Relaxed crystal structures

EuMg2Bi2 (P-3m1), relaxed in r2SCAN:
{"group": "P-3m1", "cell": {"a": 4.798, "c": 7.855}, "sites": [["Eu", "1a", 0, 0, 0], ["Mg", "2d", "1/3", "2/3", 0.3724], ["Bi", "2d", "1/3", "2/3", 0.7505]]}

LuMgBC2 (I-4m2), relaxed in r2SCAN:
{"group": "I-4m2", "cell": {"a": 4.3, "c": 9.156}, "sites": [["B", "2a", 0, 0, 0], ["Lu", "2c", 0, 0.5, 0.25], ["Mg", "2d", 0, 0.5, 0.75], ["C", "4e", 0, 0, 0.1577]]}

LuMgBC2 (R3m), relaxed in r2SCAN:
{"group": "R3m", "cell": {"a": 3.971, "c": 16.208}, "sites": [["Lu", "3a", 0, 0, 0], ["Mg", "3a", 0, 0, 0.462], ["B", "3a", 0, 0, 0.229], ["C", "3a", 0, 0, 0.1404], ["C", "3a", 0, 0, 0.3185]]}

LuMgBC2 (R3m), relaxed in r2SCAN:
{"group": "R3m", "cell": {"a": 3.705, "c": 16.875}, "sites": [["B", "3a", 0, 0, 0], ["C", "3a", 0, 0, 0.0881], ["C", "3a", 0, 0, 0.9162], ["Lu", "3a", 0, 0, 0.5242], ["Mg", "3a", 0, 0, 0.7247]]}

LuMgBC2 (Cm), relaxed in r2SCAN:
{"group": "Cm", "cell": {"a": 6.385, "b": 3.753, "c": 5.526, "beta": 102.37}, "sites": [["Lu", "2a", 0, 0, 0], ["Mg", "2a", 0.2593, 0, 0.5779], ["B", "2a", 0.5377, 0, 0.4168], ["C", "2a", 0.3722, 0, 0.1957], ["C", "2a", 0.6322, 0, 0.6861]]}

LuMgBC2 (P4/nmm), relaxed in r2SCAN:
{"group": "P4/nmm", "origin": 2, "cell": {"a": 3.714, "c": 10.054}, "sites": [["Mg", "2a", 0.75, 0.25, 0], ["C", "2c", 0.25, 0.25, 0.1078], ["B", "2c", 0.25, 0.25, 0.2479], ["C", "2c", 0.25, 0.25, 0.3924], ["Lu", "2c", 0.25, 0.25, 0.616]]}

LuMgBC2 (C2/m), relaxed in r2SCAN:
{"group": "C2/m", "cell": {"a": 5.362, "b": 5.282, "c": 9.656, "beta": 105.88}, "sites": [["Lu", "4i", 0.1589, 0, 0.3695], ["Mg", "4g", 0, 0.2491, 0], ["B", "4i", 0.4753, 0, 0.7567], ["C", "4i", 0.2923, 0, 0.6176], ["C", "4i", 0.3022, 0, 0.1207]]}

GdMgBC2 (C2/m), relaxed in r2SCAN:
{"group": "C2/m", "cell": {"a": 5.496, "b": 5.405, "c": 9.956, "beta": 108.25}, "sites": [["Gd", "4i", 0.1498, 0, 0.3641], ["Mg", "4g", 0, 0.2499, 0], ["B", "4i", 0.4786, 0, 0.7582], ["C", "4i", 0.3023, 0, 0.6173], ["C", "4i", 0.3071, 0, 0.1145]]}

YMgBC2 (C2/m), no spin, relaxed in r2SCAN:
{"group": "C2/m", "cell": {"a": 5.441, "b": 5.368, "c": 9.865, "beta": 107.26}, "sites": [["Y", "4i", 0.1555, 0, 0.3662], ["Mg", "4g", 0, 0.2496, 0], ["B", "4i", 0.4772, 0, 0.7585], ["C", "4i", 0.3001, 0, 0.6183], ["C", "4i", 0.3049, 0, 0.1165]]}

YbMgC3 (C2/m), relaxed in r2SCAN:
{"group": "C2/m", "cell": {"a": 5.428, "b": 5.439, "c": 9.643, "beta": 108.14}, "sites": [["Yb", "4i", 0.1535, 0, 0.3638], ["Mg", "4g", 0, 0.2499, 0], ["C", "4i", 0.4938, 0, 0.7563], ["C", "4i", 0.3196, 0, 0.6279], ["C", "4i", 0.3047, 0, 0.1176]]}
